Relaxed structures from a DFT study of HfCp(NMe2)3 adsorbed on fluorinated monoclinic HfO2(001), with 7.6 bridging F per nm²

They can include metastable forms and reference structures, such as a clean host or a free molecule. Learned potentials proposed many of the starting structures, and made any amorphous part.

A slab (C11F16H23Hf33N3O56), relaxed in r2SCAN+rVV10 with the first 28 atoms held:
142
Lattice="10.179 0 0 0 10.3684 0 0 0 34" pbc="T T F"
F 4.031 1.17 5
F 9.121 1.17 5
F 4.032 6.354 5
F 9.121 6.354 5
O 4.256 3.743 5.235
O 9.346 3.743 5.235
O 4.256 8.927 5.235
O 9.346 8.927 5.235
F 1.398 0.967 5.609
F 6.487 0.967 5.609
F 1.398 6.151 5.609
F 6.488 6.151 5.609
Hf 3.034 4.912 6.149
Hf 8.123 4.912 6.149
Hf 3.034 10.096 6.149
Hf 8.123 10.096 6.149
Hf 0.001 2.387 6.374
Hf 5.09 2.387 6.374
Hf 0.001 7.572 6.374
Hf 5.09 7.572 6.374
O 1.676 3.53 6.748
O 6.765 3.53 6.748
O 1.676 8.714 6.748
O 6.765 8.714 6.748
O 3.606 1.24 7.465
O 8.695 1.24 7.466
O 3.606 6.424 7.466
O 8.695 6.424 7.465
O 4.038 3.888 7.762
O 9.129 3.888 7.762
O 4.038 9.075 7.779
O 9.129 9.073 7.774
O 0.854 1.597 8.269
O 5.935 1.604 8.277
O 0.851 6.787 8.263
O 5.939 6.79 8.264
Hf 2.465 2.769 8.659
Hf 7.555 2.771 8.658
Hf 2.457 7.962 8.67
Hf 7.542 7.969 8.669
Hf 4.721 0.22 9.131
Hf 9.812 0.218 9.121
Hf 4.701 5.41 9.102
Hf 9.789 5.413 9.103
O 1.262 4.213 9.435
O 6.356 4.218 9.435
O 1.29 9.413 9.462
O 6.38 9.425 9.453
O 3.137 6.508 10.043
O 8.223 6.513 10.049
O 3.134 1.321 10.082
O 8.236 1.319 10.057
O 3.607 3.834 10.321
O 8.695 3.837 10.324
O 3.628 9.036 10.368
O 8.719 9.038 10.356
O 0.386 6.128 10.94
O 5.477 6.125 10.939
O 0.391 0.925 10.98
O 5.468 0.924 10.996
Hf 2.037 4.936 11.257
Hf 7.13 4.937 11.262
Hf 2.073 10.136 11.327
Hf 7.175 10.146 11.334
Hf 4.257 2.385 11.737
Hf 9.339 2.371 11.725
Hf 4.325 7.596 11.727
Hf 9.387 7.6 11.722
O 0.8 3.543 12.114
O 5.87 3.565 12.106
O 0.887 8.689 12.089
O 5.993 8.683 12.073
O 7.751 1.326 12.638
O 2.741 6.459 12.602
O 7.815 6.469 12.616
O 2.657 1.307 12.711
O 3.133 3.931 12.872
O 8.227 3.938 12.881
O 3.21 9.137 12.995
O 8.315 9.147 12.985
O 0.004 6.797 13.611
O 5.104 6.814 13.634
O 4.961 1.714 13.705
O 10.076 1.688 13.663
Hf 1.618 2.728 13.942
Hf 1.7 7.876 13.936
Hf 6.728 2.747 13.96
Hf 6.825 7.936 13.97
Hf 3.764 5.407 14.19
Hf 8.814 5.43 14.204
Hf 3.764 0.27 14.449
Hf 8.874 0.294 14.536
F 5.43 9.374 14.58
F 0.333 4.289 14.693
F 0.318 9.251 14.718
F 5.38 4.222 14.776
O 2.546 6.537 15.146
O 7.398 1.375 15.169
O 7.625 6.585 15.171
O 2.156 1.255 15.29
F 2.783 3.859 15.302
F 7.804 3.968 15.329
F 2.636 9.085 15.431
F 7.807 9.1 15.451
H 0.533 2.675 16.273
H 8.953 2.725 16.391
N 4.163 0.363 16.643
N 9.782 0.783 16.641
H 4.094 2.486 16.561
H 5.721 1.796 16.689
H 1.069 7.286 16.699
C 9.85 2.254 16.778
H 4.908 8.755 16.866
H 6.13 10.015 16.925
C 4.682 1.692 17.014
Hf 1.829 0.132 17.2
H 2.215 3.17 17.156
C 5.109 9.764 17.216
H 7.884 1.162 17.505
C 1.278 7.939 17.529
H 8.317 9.833 17.495
C 8.714 0.463 17.631
H 3.474 7.788 17.674
H 9.948 2.527 17.832
H 4.658 1.825 18.102
C 2.557 8.198 18.055
C 2.227 3.026 18.226
H 9.454 8.567 18.177
C 0.338 8.617 18.312
H 5.056 9.771 18.313
N 2.064 1.624 18.616
H 3.177 3.426 18.601
H 9.091 0.572 18.654
H 1.43 3.643 18.662
C 2.409 9.054 19.166
C 1.024 9.319 19.321
H 3.212 9.42 19.787
C 2.197 1.64 20.067
H 0.561 9.927 20.081
H 3.148 2.111 20.356
H 2.169 0.659 20.522
H 1.4 2.247 20.521

A slab (C11F16H23Hf33N3O56), relaxed in r2SCAN+rVV10 with the first 28 atoms held:
142
Lattice="10.179 0 0 0 10.3684 0 0 0 34" pbc="T T F"
F 4.031 1.17 5
F 9.121 1.17 5
F 4.032 6.354 5
F 9.121 6.354 5
O 4.256 3.743 5.235
O 9.346 3.743 5.235
O 4.256 8.927 5.235
O 9.346 8.927 5.235
F 1.398 0.967 5.609
F 6.487 0.967 5.609
F 1.398 6.151 5.609
F 6.488 6.151 5.609
Hf 3.034 4.912 6.149
Hf 8.123 4.912 6.149
Hf 3.034 10.096 6.149
Hf 8.123 10.096 6.149
Hf 0.001 2.387 6.374
Hf 5.09 2.387 6.374
Hf 0.001 7.572 6.374
Hf 5.09 7.572 6.374
O 1.676 3.53 6.748
O 6.765 3.53 6.748
O 1.676 8.714 6.748
O 6.765 8.714 6.748
O 3.606 1.24 7.465
O 8.695 1.24 7.466
O 3.606 6.424 7.466
O 8.695 6.424 7.465
O 4.043 3.892 7.771
O 9.13 3.893 7.772
O 4.042 9.072 7.759
O 9.126 9.073 7.763
O 0.839 1.621 8.287
O 5.939 1.605 8.266
O 0.839 6.806 8.287
O 5.934 6.79 8.276
Hf 2.458 2.786 8.667
Hf 7.546 2.783 8.666
Hf 2.473 7.951 8.662
Hf 7.553 7.954 8.659
Hf 4.705 0.222 9.101
Hf 9.788 0.22 9.108
Hf 4.718 5.404 9.129
Hf 9.812 5.403 9.12
O 6.383 4.244 9.445
O 1.319 4.279 9.416
O 1.282 9.412 9.417
O 6.358 9.401 9.437
O 3.135 1.322 10.045
O 8.224 1.33 10.05
O 3.132 6.5 10.088
O 8.231 6.505 10.062
O 3.638 3.848 10.346
O 8.724 3.849 10.346
O 3.62 9.005 10.321
O 8.692 9.017 10.327
O 5.475 0.934 10.941
O 0.35 0.872 10.973
O 0.362 6.068 11.021
O 5.471 6.106 10.996
Hf 2.051 10.118 11.245
Hf 2.072 4.945 11.317
Hf 7.176 4.963 11.317
Hf 7.128 10.115 11.272
Hf 4.318 2.413 11.708
Hf 9.398 2.408 11.706
Hf 9.337 7.562 11.733
Hf 4.269 7.562 11.758
O 0.977 3.362 11.929
O 5.993 3.501 12.061
O 0.822 8.703 12.079
O 5.885 8.734 12.122
O 2.75 1.269 12.605
O 7.808 1.28 12.62
O 2.665 6.491 12.72
O 7.75 6.488 12.655
O 3.138 9.129 12.865
O 8.232 9.126 12.896
O 3.215 3.956 12.958
O 8.329 3.96 12.967
O 5.094 1.64 13.623
O 10.153 1.699 13.658
O 4.985 6.876 13.744
O 10.035 6.97 13.692
Hf 1.74 2.682 13.905
Hf 6.786 2.761 13.947
Hf 1.599 7.977 13.943
Hf 6.765 7.917 13.996
Hf 3.774 0.223 14.197
Hf 8.803 0.275 14.214
F 0.561 4.39 14.208
Hf 3.688 5.453 14.435
Hf 8.914 5.445 14.459
F 5.348 4.178 14.591
F 0.369 9.53 14.676
F 5.438 9.436 14.766
O 2.53 1.331 15.15
O 7.615 1.439 15.171
O 2.088 6.474 15.219
O 7.566 6.622 15.217
F 2.868 9.026 15.288
F 2.655 3.869 15.43
F 7.683 3.988 15.38
F 7.873 9.167 15.36
H 9.699 3.126 15.862
H 4.249 7.834 16.423
H 5.783 6.944 16.569
C 10.111 3.656 16.723
N 9.915 5.145 16.657
N 4.039 5.735 16.668
H 9.44 8.001 16.741
H 0.984 3.38 16.815
H 5.849 4.657 16.791
C 4.747 7.004 16.922
H 4.397 3.684 17.045
H 10.016 9.614 17.105
C 4.856 4.653 17.241
H 7.855 5.058 17.221
Hf 1.762 6.137 17.272
N 1.271 8.121 17.41
C 10.07 8.566 17.427
H 2.093 10.052 17.361
H 9.583 3.24 17.582
C 8.793 5.465 17.591
H 8.661 6.537 17.693
H 4.803 7.234 17.995
C 2.104 9.155 17.993
H 3.141 8.834 18.094
H 4.991 4.762 18.321
H 9.625 8.522 18.437
H 8.963 5.04 18.579
H 2.99 3.66 18.852
H 1.742 9.446 18.993
C 2.463 4.555 19.143
H 0.368 3.869 19.233
C 1.079 4.668 19.35
C 3.039 5.815 19.463
H 4.088 6.055 19.47
C 0.791 5.984 19.773
C 2.008 6.679 19.866
H 9.995 6.389 19.995
H 2.129 7.706 20.167

The free adsorbate (C11H23HfN3), relaxed in r2SCAN+rVV10:
38
C11H23HfN3
Hf -0.014 -0.306 0.093
C -1.42 -2.345 0.59
C -0.365 -2.771 -0.256
C 0.844 -2.673 0.468
C 0.542 -2.174 1.755
C -0.859 -1.976 1.831
H -2.465 -2.298 0.323
H -0.475 -3.111 -1.276
H 1.829 -2.912 0.097
H 1.26 -1.98 2.538
H -1.4 -1.592 2.683
C -1.338 0.776 -2.56
N -1.447 0.432 -1.161
C -2.805 0.586 -0.685
H -1.97 0.135 -3.194
H -1.655 1.815 -2.743
H -0.306 0.677 -2.898
H -3.164 1.617 -0.828
H -3.512 -0.078 -1.208
H -2.872 0.368 0.385
C 2.594 1.144 -0.789
N 1.668 0.05 -1.003
C 2.131 -0.81 -2.07
H 2.254 1.785 0.025
H 3.6 0.779 -0.534
H 2.696 1.764 -1.693
H 2.241 -0.253 -3.012
H 3.113 -1.256 -1.843
H 1.428 -1.626 -2.256
C 0.212 1.036 3.012
N 0.014 1.095 1.581
C -0.239 2.472 1.18
H -0.666 1.418 3.555
H 0.398 0.017 3.346
H 1.069 1.652 3.322
H -0.403 2.542 0.102
H 0.608 3.125 1.438
H -1.128 2.879 1.685
